Relaxed structures from a DFT study of the reaction AsH3(g) → AsH2* + H* (dissociative adsorption) at the two atoms of one dimer (bare Si and bare Si) on otherwise Br-covered Si(001)-2×1

They can include metastable forms and reference structures, such as a clean host or a free molecule. Learned potentials proposed many of the starting structures, and made any amorphous part.

A slab (Br14H32Si112), relaxed in r2SCAN+rVV10 with the first 64 atoms held:
158
Lattice="15.3748 0 0 0 15.3748 0 0 0 25" pbc="T T F"
H 1.922 0.789 6
H 5.766 0.789 6
H 9.609 0.789 6
H 13.453 0.789 6
H 1.922 3.055 6
H 5.766 3.055 6
H 9.609 3.055 6
H 13.453 3.055 6
H 1.922 4.633 6
H 5.766 4.633 6
H 9.609 4.633 6
H 13.453 4.633 6
H 1.922 6.899 6
H 5.766 6.899 6
H 9.609 6.899 6
H 13.453 6.899 6
H 1.922 8.476 6
H 5.766 8.476 6
H 9.609 8.476 6
H 13.453 8.476 6
H 1.922 10.742 6
H 5.766 10.742 6
H 9.609 10.742 6
H 13.453 10.742 6
H 1.922 12.32 6
H 5.766 12.32 6
H 9.609 12.32 6
H 13.453 12.32 6
H 1.922 14.586 6
H 5.766 14.586 6
H 9.609 14.586 6
H 13.453 14.586 6
Si 1.922 1.922 6.968
Si 5.766 1.922 6.968
Si 9.609 1.922 6.968
Si 13.453 1.922 6.968
Si 1.922 5.766 6.968
Si 5.766 5.766 6.968
Si 9.609 5.766 6.968
Si 13.453 5.766 6.968
Si 1.922 9.609 6.968
Si 5.766 9.609 6.968
Si 9.609 9.609 6.968
Si 13.453 9.609 6.968
Si 1.922 13.453 6.968
Si 5.766 13.453 6.968
Si 9.609 13.453 6.968
Si 13.453 13.453 6.968
Si 0 1.922 8.327
Si 3.844 1.922 8.327
Si 7.687 1.922 8.327
Si 11.531 1.922 8.327
Si 0 5.766 8.327
Si 3.844 5.766 8.327
Si 7.687 5.766 8.327
Si 11.531 5.766 8.327
Si 0 9.609 8.327
Si 3.844 9.609 8.327
Si 7.687 9.609 8.327
Si 11.531 9.609 8.327
Si 0 13.453 8.327
Si 3.844 13.453 8.327
Si 7.687 13.453 8.327
Si 11.531 13.453 8.327
Si 3.875 0 9.684
Si 7.659 0 9.689
Si 11.556 0 9.689
Si 15.34 0 9.687
Si 3.881 3.845 9.688
Si 7.655 3.842 9.682
Si 11.568 3.84 9.677
Si 15.346 3.844 9.685
Si 3.876 7.687 9.684
Si 7.65 7.687 9.682
Si 11.554 7.687 9.683
Si 15.344 7.687 9.683
Si 3.881 11.529 9.688
Si 7.655 11.533 9.681
Si 11.568 11.534 9.677
Si 15.346 11.531 9.685
Si 9.615 3.829 10.945
Si 9.615 11.546 10.945
Si 1.921 0 10.962
Si 9.607 0 10.981
Si 1.925 3.844 10.963
Si 1.922 7.687 10.962
Si 9.601 7.687 10.962
Si 1.925 11.531 10.963
Si 5.765 0 11.121
Si 13.446 0 11.125
Si 13.452 3.842 11.12
Si 5.772 3.852 11.131
Si 5.762 7.687 11.125
Si 13.447 7.687 11.113
Si 5.772 11.523 11.131
Si 13.452 11.533 11.12
Si 1.921 1.922 12.284
Si 9.605 1.929 12.297
Si 9.577 5.749 12.264
Si 1.923 5.766 12.284
Si 1.923 9.609 12.284
Si 9.577 9.626 12.264
Si 9.605 13.446 12.297
Si 1.921 13.453 12.284
Si 5.765 1.923 12.519
Si 13.447 1.924 12.524
Si 5.783 5.775 12.536
Si 13.453 5.77 12.512
Si 5.783 9.6 12.536
Si 13.453 9.605 12.512
Si 5.765 13.452 12.519
Si 13.447 13.451 12.524
Si 0.092 1.921 13.765
Si 3.749 1.923 13.767
Si 7.772 1.93 13.78
Si 11.434 1.929 13.785
Si 11.429 5.732 13.75
Si 0.093 5.766 13.765
Si 3.751 5.769 13.766
Si 7.803 5.834 13.795
Si 7.803 9.541 13.795
Si 0.094 9.608 13.765
Si 3.751 9.605 13.767
Si 11.429 9.643 13.75
Si 7.772 13.445 13.78
Si 11.434 13.446 13.785
Si 0.092 13.453 13.765
Si 3.749 13.452 13.767
Si 10.442 7.688 14.543
Si 0.713 0 14.976
Si 3.128 0 14.976
Si 8.394 0 14.981
Si 10.81 0 14.984
Si 0.712 3.843 14.973
Si 3.127 3.846 14.975
Si 10.778 3.848 14.989
Si 8.364 3.875 14.973
Si 0.705 7.687 14.981
Si 3.13 7.687 14.984
Si 0.712 11.532 14.973
Si 3.127 11.529 14.975
Si 8.364 11.499 14.973
Si 10.778 11.527 14.989
Si 8.243 7.687 15.226
Br 15.234 7.687 17.042
Br 3.858 -0.001 17.074
Br 7.669 -0.001 17.081
Br 11.539 0.001 17.084
Br 15.355 -0.001 17.073
Br 3.842 3.843 17.078
Br 15.353 3.839 17.07
Br 7.648 3.95 17.078
Br 11.528 3.982 17.079
Br 3.955 7.686 17.051
Br 7.648 11.423 17.078
Br 11.528 11.394 17.079
Br 3.842 11.538 17.078
Br 15.353 11.534 17.07

A slab (AsBr14H35Si112), relaxed in r2SCAN+rVV10 with the first 64 atoms held:
162
Lattice="15.3748 0 0 0 15.3748 0 0 0 25" pbc="T T F"
H 1.922 0.789 6
H 5.766 0.789 6
H 9.609 0.789 6
H 13.453 0.789 6
H 1.922 3.055 6
H 5.766 3.055 6
H 9.609 3.055 6
H 13.453 3.055 6
H 1.922 4.633 6
H 5.766 4.633 6
H 9.609 4.633 6
H 13.453 4.633 6
H 1.922 6.899 6
H 5.766 6.899 6
H 9.609 6.899 6
H 13.453 6.899 6
H 1.922 8.476 6
H 5.766 8.476 6
H 9.609 8.476 6
H 13.453 8.476 6
H 1.922 10.742 6
H 5.766 10.742 6
H 9.609 10.742 6
H 13.453 10.742 6
H 1.922 12.32 6
H 5.766 12.32 6
H 9.609 12.32 6
H 13.453 12.32 6
H 1.922 14.586 6
H 5.766 14.586 6
H 9.609 14.586 6
H 13.453 14.586 6
Si 1.922 1.922 6.968
Si 5.766 1.922 6.968
Si 9.609 1.922 6.968
Si 13.453 1.922 6.968
Si 1.922 5.766 6.968
Si 5.766 5.766 6.968
Si 9.609 5.766 6.968
Si 13.453 5.766 6.968
Si 1.922 9.609 6.968
Si 5.766 9.609 6.968
Si 9.609 9.609 6.968
Si 13.453 9.609 6.968
Si 1.922 13.453 6.968
Si 5.766 13.453 6.968
Si 9.609 13.453 6.968
Si 13.453 13.453 6.968
Si 0 1.922 8.327
Si 3.844 1.922 8.327
Si 7.687 1.922 8.327
Si 11.531 1.922 8.327
Si 0 5.766 8.327
Si 3.844 5.766 8.327
Si 7.687 5.766 8.327
Si 11.531 5.766 8.327
Si 0 9.609 8.327
Si 3.844 9.609 8.327
Si 7.687 9.609 8.327
Si 11.531 9.609 8.327
Si 0 13.453 8.327
Si 3.844 13.453 8.327
Si 7.687 13.453 8.327
Si 11.531 13.453 8.327
Si 3.876 0 9.683
Si 7.662 0 9.688
Si 11.562 0 9.684
Si 15.343 0 9.685
Si 3.876 3.845 9.686
Si 7.657 3.842 9.682
Si 11.562 3.842 9.682
Si 15.339 3.844 9.686
Si 3.874 7.687 9.683
Si 7.66 7.687 9.682
Si 11.564 7.687 9.682
Si 15.34 7.687 9.683
Si 3.877 11.53 9.686
Si 7.657 11.533 9.682
Si 11.561 11.533 9.682
Si 15.339 11.531 9.686
Si 1.923 0 10.962
Si 9.616 0 10.973
Si 1.921 3.843 10.961
Si 9.608 3.841 10.959
Si 1.921 7.687 10.959
Si 9.611 7.687 10.96
Si 1.921 11.532 10.961
Si 9.608 11.533 10.959
Si 5.767 0 11.12
Si 13.45 0 11.121
Si 5.77 3.848 11.124
Si 13.447 3.85 11.124
Si 5.767 7.687 11.115
Si 13.453 7.687 11.12
Si 5.77 11.527 11.124
Si 13.447 11.525 11.124
Si 1.923 1.922 12.284
Si 9.621 1.926 12.292
Si 1.919 5.766 12.282
Si 9.64 5.762 12.274
Si 1.919 9.609 12.282
Si 9.64 9.612 12.275
Si 9.621 13.448 12.291
Si 1.923 13.453 12.284
Si 5.767 1.923 12.518
Si 13.448 1.924 12.516
Si 5.771 5.776 12.523
Si 13.422 5.77 12.523
Si 5.772 9.598 12.523
Si 13.422 9.605 12.523
Si 5.767 13.451 12.518
Si 13.448 13.451 12.516
Si 0.079 5.766 13.75
Si 0.079 9.609 13.75
Si 0.091 1.92 13.761
Si 3.751 1.923 13.768
Si 7.784 1.919 13.765
Si 11.445 1.936 13.788
Si 3.748 5.765 13.768
Si 7.805 5.772 13.752
Si 11.419 5.869 13.793
Si 11.42 9.507 13.793
Si 3.748 9.61 13.768
Si 7.805 9.603 13.753
Si 11.445 13.439 13.787
Si 0.09 13.454 13.761
Si 3.751 13.452 13.768
Si 7.784 13.455 13.765
Si 8.673 7.687 14.832
Si 8.425 3.85 14.942
Si 8.426 11.524 14.943
Si 0.713 0 14.973
Si 3.128 0 14.975
Si 8.411 0 14.978
Si 10.827 0 14.981
Si 0.701 3.848 14.964
Si 3.116 3.844 14.974
Si 10.841 3.897 14.956
Si 0.686 7.687 14.964
Si 3.107 7.688 14.967
Si 0.701 11.527 14.964
Si 3.116 11.531 14.974
Si 10.842 11.478 14.956
Si 11.04 7.688 15.283
Br 7.607 3.902 17.034
Br 15.232 7.687 17.031
Br 7.609 11.467 17.035
Br 3.864 0.002 17.073
Br 11.547 0.001 17.086
Br 15.36 -0.001 17.073
Br 3.82 3.844 17.087
Br 15.331 3.842 17.059
Br 11.495 3.974 17.092
Br 3.863 7.689 17.08
Br 11.498 11.403 17.091
Br 3.822 11.534 17.086
Br 15.333 11.532 17.059
Br 7.677 15.373 17.079
As 8.063 7.68 17.169
H 6.646 7.663 17.667
H 8.689 6.516 17.865
H 8.666 8.85 17.873

A slab (AsBr14H35Si112), relaxed in r2SCAN+rVV10 with the first 64 atoms held:
162
Lattice="15.3748 0 0 0 15.3748 0 0 0 25" pbc="T T F"
H 1.922 0.789 6
H 5.766 0.789 6
H 9.609 0.789 6
H 13.453 0.789 6
H 1.922 3.055 6
H 5.766 3.055 6
H 9.609 3.055 6
H 13.453 3.055 6
H 1.922 4.633 6
H 5.766 4.633 6
H 9.609 4.633 6
H 13.453 4.633 6
H 1.922 6.899 6
H 5.766 6.899 6
H 9.609 6.899 6
H 13.453 6.899 6
H 1.922 8.476 6
H 5.766 8.476 6
H 9.609 8.476 6
H 13.453 8.476 6
H 1.922 10.742 6
H 5.766 10.742 6
H 9.609 10.742 6
H 13.453 10.742 6
H 1.922 12.32 6
H 5.766 12.32 6
H 9.609 12.32 6
H 13.453 12.32 6
H 1.922 14.586 6
H 5.766 14.586 6
H 9.609 14.586 6
H 13.453 14.586 6
Si 1.922 1.922 6.968
Si 5.766 1.922 6.968
Si 9.609 1.922 6.968
Si 13.453 1.922 6.968
Si 1.922 5.766 6.968
Si 5.766 5.766 6.968
Si 9.609 5.766 6.968
Si 13.453 5.766 6.968
Si 1.922 9.609 6.968
Si 5.766 9.609 6.968
Si 9.609 9.609 6.968
Si 13.453 9.609 6.968
Si 1.922 13.453 6.968
Si 5.766 13.453 6.968
Si 9.609 13.453 6.968
Si 13.453 13.453 6.968
Si 0 1.922 8.327
Si 3.844 1.922 8.327
Si 7.687 1.922 8.327
Si 11.531 1.922 8.327
Si 0 5.766 8.327
Si 3.844 5.766 8.327
Si 7.687 5.766 8.327
Si 11.531 5.766 8.327
Si 0 9.609 8.327
Si 3.844 9.609 8.327
Si 7.687 9.609 8.327
Si 11.531 9.609 8.327
Si 0 13.453 8.327
Si 3.844 13.453 8.327
Si 7.687 13.453 8.327
Si 11.531 13.453 8.327
Si 3.876 0 9.685
Si 7.656 0 9.684
Si 11.556 0 9.688
Si 15.342 0 9.684
Si 3.879 3.844 9.686
Si 7.656 3.842 9.681
Si 11.562 3.842 9.682
Si 15.342 3.844 9.685
Si 3.878 7.687 9.683
Si 7.655 7.688 9.682
Si 11.558 7.687 9.682
Si 15.345 7.688 9.683
Si 3.88 11.53 9.686
Si 7.659 11.532 9.683
Si 11.562 11.533 9.683
Si 15.342 11.53 9.686
Si 1.921 0 10.962
Si 9.602 0.001 10.973
Si 1.922 3.843 10.961
Si 9.609 3.841 10.957
Si 1.923 7.687 10.959
Si 9.608 7.689 10.96
Si 1.923 11.531 10.961
Si 9.612 11.533 10.961
Si 5.768 0 11.121
Si 13.451 0 11.12
Si 13.449 3.848 11.123
Si 5.771 3.85 11.124
Si 5.765 7.688 11.12
Si 13.452 7.688 11.115
Si 5.772 11.525 11.124
Si 13.449 11.526 11.125
Si 1.921 1.922 12.284
Si 9.597 1.928 12.291
Si 1.924 5.766 12.283
Si 9.574 5.762 12.271
Si 1.926 9.608 12.282
Si 9.581 9.613 12.279
Si 9.598 13.45 12.291
Si 1.921 13.452 12.283
Si 5.77 1.924 12.516
Si 13.452 1.923 12.517
Si 5.796 5.77 12.523
Si 13.447 5.776 12.522
Si 5.796 9.605 12.522
Si 13.445 9.598 12.526
Si 5.77 13.451 12.516
Si 13.451 13.451 12.518
Si 3.765 5.766 13.749
Si 11.411 5.769 13.744
Si 0.093 1.923 13.768
Si 3.753 1.921 13.76
Si 7.774 1.936 13.787
Si 11.434 1.918 13.763
Si 0.095 5.766 13.769
Si 7.799 5.871 13.794
Si 7.799 9.506 13.792
Si 0.096 9.609 13.767
Si 3.766 9.609 13.751
Si 11.415 9.599 13.764
Si 7.773 13.439 13.786
Si 0.093 13.453 13.767
Si 3.753 13.454 13.762
Si 11.434 13.454 13.766
Si 10.542 7.678 14.832
Si 10.793 3.851 14.937
Si 10.789 11.525 14.948
Si 0.716 0 14.975
Si 3.131 0 14.973
Si 8.392 0 14.981
Si 10.807 0 14.977
Si 0.728 3.843 14.974
Si 3.143 3.848 14.964
Si 8.377 3.898 14.955
Si 0.74 7.688 14.967
Si 3.161 7.687 14.966
Si 0.725 11.531 14.972
Si 3.14 11.527 14.966
Si 8.373 11.478 14.955
Si 8.176 7.689 15.287
Br 11.615 3.927 17.028
Br 3.981 7.688 17.036
Br 11.594 11.497 17.045
Br 3.859 0.001 17.073
Br 7.672 0 17.086
Br 11.542 0.019 17.078
Br 0.025 3.838 17.087
Br 3.89 3.842 17.058
Br 7.727 3.972 17.093
Br 15.36 7.69 17.081
Br 7.709 11.405 17.087
Br 0.012 11.529 17.081
Br 3.876 11.534 17.064
Br 15.356 15.372 17.073
As 11.167 7.638 17.167
H 12.58 7.498 17.657
H 10.44 6.551 17.886
H 10.686 8.871 17.859
